Relaxed crystal structures

Os3Te8 (R-3), relaxed in r2SCAN:
{"group": "R-3", "cell": {"a": 9.305, "c": 11.012}, "sites": [["Os", "9d", 0.5, 0, 0.5], ["Te", "6c", 0, 0, 0.1292], ["Te", "18f", -0.0016, 0.2579, 0.6249]]}

Ir3Te8 (R-3), relaxed in r2SCAN:
{"group": "R-3", "cell": {"a": 9.258, "c": 11.095}, "sites": [["Ir", "9d", 0.5, 0, 0.5], ["Te", "6c", 0, 0, 0.1317], ["Te", "18f", 0.0012, 0.2531, 0.6228]]}

Os2Te3Se (R-3), relaxed in r2SCAN:
{"group": "R-3", "cell": {"a": 8.897, "c": 11.184}, "sites": [["Os", "9d", 0.5, 0, 0.5], ["Os", "3b", 0, 0, 0.5], ["Se", "6c", 0, 0, 0.1249], ["Te", "18f", 0.0044, 0.2513, 0.6251]]}

IrTe3 (R-3c), relaxed in r2SCAN:
{"group": "R-3c", "cell": {"a": 6.6, "c": 16.031}, "sites": [["Ir", "6b", 0, 0, 0], ["Te", "18e", 0.3059, 0, 0.25]]}

Fe2Te3Se (R-3), relaxed in r2SCAN:
{"group": "R-3", "cell": {"a": 8.873, "c": 11.659}, "sites": [["Fe", "9d", 0.5, 0, 0.5], ["Fe", "3b", 0, 0, 0.5], ["Se", "6c", 0, 0, 0.1374], ["Te", "18f", 0.0044, 0.2438, 0.6206]]}

Ir3Te6I2 (R-3), relaxed in r2SCAN:
{"group": "R-3", "cell": {"a": 9.407, "c": 11.266}, "sites": [["Ir", "9d", 0.5, 0, 0.5], ["I", "6c", 0, 0, 0.1538], ["Te", "18f", 0.001, 0.2592, 0.6251]]}

Sc2HfTe3 (R-3), relaxed in r2SCAN:
{"group": "R-3", "cell": {"a": 6.827, "c": 22.05}, "sites": [["Sc", "3a", 0, 0, 0], ["Sc", "3b", 0, 0, 0.5], ["Sc", "6c", 0, 0, 0.333], ["Hf", "6c", 0, 0, 0.1666], ["Te", "18f", 0.3335, 0.0004, 0.0839]]}

Lu2ScTe3 (R-3), relaxed in r2SCAN:
{"group": "R-3", "cell": {"a": 7.291, "c": 21.163}, "sites": [["Lu", "3a", 0, 0, 0], ["Lu", "3b", 0, 0, 0.5], ["Lu", "6c", 0, 0, 0.3334], ["Sc", "6c", 0, 0, 0.1668], ["Te", "18f", 0.3335, 0.0032, 0.0847]]}
